Relaxed crystal structures

MnO (P42/mnm), relaxed in PBE+U:
{"group": "P4_2/mnm", "cell": {"a": 5.858, "c": 3.408}, "sites": [["Mn", "4f", 0.179, 0.179, 0], ["O", "4g", 0.1819, -0.1819, 0]]}
